Relaxed structures from a DFT study of these cases:
- PbSnO3 (R3c)
- perovskite PbSnO3; stress-free
- ilmenite-type PbSnO3; stress-free
- 4H hexagonal PbSnO3; stress-free
- defect-pyrochlore PbSnO3; stress-free

They can include metastable forms, forms that only their symmetry keeps from distorting, and reference structures, such as a clean host or a free molecule. Many lattices were held, and may come from another functional. Learned potentials proposed many of the starting structures, and made any amorphous part.

A crystal, started in the perovskite structure (PbSnO3), loosely relaxed in PBEsol with the lattice free:
{"group": "Cc", "cell": {"a": 9.922, "b": 5.818, "c": 5.766, "beta": 125.51}, "sites": [["O", "4a", 0.0556, 0.4942, 0.0489], ["O", "4a", 0.264, 0.1814, 0.0241], ["O", "4a", 0.4721, 0.4956, 0.464], ["Pb", "4a", 0.2644, 0.2635, 0.4752], ["Sn", "4a", 0.0141, 0.25, 0.7466]]}

A crystal, started in the perovskite structure (PbSnO3), loosely relaxed in PBEsol with the lattice free:
{"group": "Imma", "cell": {"a": 5.751, "b": 8.064, "c": 5.818}, "sites": [["O", "4e", 0, 0.25, 0.9275], ["O", "8g", 0.25, 0.0448, 0.25], ["Pb", "4e", 0, 0.25, 0.4841], ["Sn", "4a", 0, 0, 0]]}

A crystal, started in the perovskite structure (PbSnO3), relaxed in PBEsol with the lattice free:
{"group": "R3c", "cell": {"a": 5.784, "c": 14.101}, "sites": [["O", "18b", 0.1176, 0.3484, 0.3264], ["Pb", "6a", 0, 0, 0.0181], ["Sn", "6a", 0, 0, 0.2537]]}

A crystal, started in the perovskite structure (PbSnO3), relaxed in r2SCAN+rVV10 with the lattice free:
{"group": "Cc", "cell": {"a": 9.951, "b": 5.768, "c": 5.751, "beta": 125.07}, "sites": [["O", "4a", 0.0351, 0.4839, 0.0497], ["O", "4a", 0.2494, 0.1981, 0.9783], ["O", "4a", 0.4831, 0.4643, 0.9459], ["Pb", "4a", 0.2332, 0.25, 0.5141], ["Sn", "4a", 0.4966, 0.25, 0.2506]]}

A crystal, started in the perovskite structure (PbSnO3), relaxed in LDA with the lattice free:
{"group": "R3c", "cell": {"a": 5.734, "c": 13.959}, "sites": [["O", "18b", 0.1179, 0.3486, 0.3265], ["Pb", "6a", 0, 0, 0.0176], ["Sn", "6a", 0, 0, 0.2538]]}

A crystal, started in the ilmenite structure (PbSnO3), relaxed in PBEsol with the lattice free:
{"group": "R-3", "cell": {"a": 5.468, "c": 19.258}, "sites": [["O", "18f", 0.0019, 0.6352, 0.4411], ["Pb", "6c", 0, 0, 0.3847], ["Sn", "6c", 0, 0, 0.1657]]}

A crystal, started in the ilmenite structure (PbSnO3), loosely relaxed in r2SCAN+rVV10 with the lattice free:
{"group": "R-3", "cell": {"a": 5.443, "c": 19.169}, "sites": [["O", "18f", 0.0017, 0.6363, 0.4412], ["Pb", "6c", 0, 0, 0.3833], ["Sn", "6c", 0, 0, 0.1657]]}

A crystal, started in the ilmenite structure (PbSnO3), loosely relaxed in LDA with the lattice free:
{"group": "R-3", "cell": {"a": 5.434, "c": 18.419}, "sites": [["O", "18f", 0.0031, 0.6351, 0.4389], ["Pb", "6c", 0, 0, 0.3799], ["Sn", "6c", 0, 0, 0.165]]}

A crystal, started in the hexagonal perovskite structure (PbSnO3), loosely relaxed in PBEsol with the lattice free:
{"group": "Cc", "cell": {"a": 5.845, "b": 10.19, "c": 10.042, "beta": 90.89}, "sites": [["O", "4a", 0.0777, 0.482, 0.5059], ["O", "4a", 0.2044, 0.2353, 0.9728], ["O", "4a", 0.2326, 0.1978, 0.4674], ["O", "4a", 0.261, 0.3765, 0.2382], ["O", "4a", 0.3105, 0.0616, 0.7434], ["O", "4a", 0.4396, 0.3108, 0.7286], ["Pb", "4a", 0.4904, 0.1758, 0.2718], ["Pb", "4a", 0.4933, 0.4932, 0.5959], ["Sn", "4a", 0.4984, 0.1567, 0.5964], ["Sn", "4a", 0.4996, 0.1721, 0.8871]]}

A crystal, started in the hexagonal perovskite structure (PbSnO3), loosely relaxed in PBEsol with the lattice free:
{"group": "Cc", "cell": {"a": 5.877, "b": 10.143, "c": 10.019, "beta": 90.07}, "sites": [["O", "4a", 0.0587, 0.4802, 0.0341], ["O", "4a", 0.1887, 0.2093, 0.0321], ["O", "4a", 0.191, 0.2296, 0.4904], ["O", "4a", 0.253, 0.3728, 0.7675], ["O", "4a", 0.3137, 0.0624, 0.2719], ["O", "4a", 0.4428, 0.3184, 0.2585], ["Pb", "4a", 0.0056, 0.0081, 0.4073], ["Pb", "4a", 0.0307, 0.333, 0.2355], ["Sn", "4a", 0.4995, 0.1616, 0.1159], ["Sn", "4a", 0.4998, 0.175, 0.4074]]}

A crystal, started in the hexagonal perovskite structure (PbSnO3), relaxed in PBEsol with the lattice free:
{"group": "P31c", "cell": {"a": 5.858, "c": 10.077}, "sites": [["O", "6c", 0.0154, 0.4345, 0.9716], ["O", "6c", 0.1207, 0.7501, 0.23], ["Pb", "2a", 0, 0, 0.091], ["Pb", "2b", "1/3", "2/3", 0.7736], ["Sn", "2b", "1/3", "2/3", 0.0911], ["Sn", "2b", "1/3", "2/3", 0.3804]]}

A crystal, started in the hexagonal perovskite structure (PbSnO3), loosely relaxed in r2SCAN+rVV10 with the lattice free:
{"group": "P31c", "cell": {"a": 5.848, "c": 10.031}, "sites": [["O", "6c", 0.0145, 0.4454, 0.9723], ["O", "6c", 0.1274, 0.7589, 0.2303], ["Pb", "2a", 0, 0, 0.0887], ["Pb", "2b", "1/3", "2/3", 0.7725], ["Sn", "2b", "1/3", "2/3", 0.0915], ["Sn", "2b", "1/3", "2/3", 0.3803]]}

A crystal, started in the hexagonal perovskite structure (PbSnO3), loosely relaxed in LDA with the lattice free:
{"group": "P31c", "cell": {"a": 5.802, "c": 9.987}, "sites": [["O", "6c", 0.0157, 0.4352, 0.9716], ["O", "6c", 0.1209, 0.7511, 0.2303], ["Pb", "2a", 0, 0, 0.0905], ["Pb", "2b", "1/3", "2/3", 0.773], ["Sn", "2b", "1/3", "2/3", 0.0911], ["Sn", "2b", "1/3", "2/3", 0.3807]]}

A crystal, started in the pyrochlore structure (PbSnO3), relaxed in PBEsol with the lattice free:
{"group": "Ima2", "cell": {"a": 7.494, "b": 11.054, "c": 7.62}, "sites": [["O", "4b", 0.25, 0.0795, 0.2149], ["O", "4b", 0.25, 0.6852, 0.222], ["O", "8c", 0.0431, 0.6247, 0.9129], ["O", "8c", 0.0679, 0.6132, 0.5056], ["Pb", "4b", 0.25, 0.0002, 0.834], ["Pb", "4b", 0.25, 0.202, 0.4597], ["Sn", "4a", 0, 0, 0.2171], ["Sn", "4b", 0.25, 0.7372, 0.9695]]}

A crystal, started in the pyrochlore structure (PbSnO3), loosely relaxed in r2SCAN+rVV10 with the lattice free:
{"group": "Ima2", "cell": {"a": 7.467, "b": 11.05, "c": 7.584}, "sites": [["O", "4b", 0.25, 0.0782, 0.2163], ["O", "4b", 0.25, 0.6866, 0.2219], ["O", "8c", 0.0447, 0.6241, 0.9129], ["O", "8c", 0.0685, 0.6133, 0.5058], ["Pb", "4b", 0.25, 0.2011, 0.4615], ["Pb", "4b", 0.25, 0.501, 0.3307], ["Sn", "4a", 0, 0, 0.2169], ["Sn", "4b", 0.25, 0.7375, 0.9695]]}

A crystal, started in the pyrochlore structure (PbSnO3), loosely relaxed in LDA with the lattice free:
{"group": "Ima2", "cell": {"a": 7.419, "b": 10.942, "c": 7.549}, "sites": [["O", "4b", 0.25, 0.0799, 0.2146], ["O", "4b", 0.25, 0.6848, 0.222], ["O", "8c", 0.0429, 0.6249, 0.913], ["O", "8c", 0.0679, 0.6129, 0.5051], ["Pb", "4b", 0.25, 0.0016, 0.8331], ["Pb", "4b", 0.25, 0.2031, 0.4615], ["Sn", "4a", 0, 0, 0.2173], ["Sn", "4b", 0.25, 0.7376, 0.9697]]}
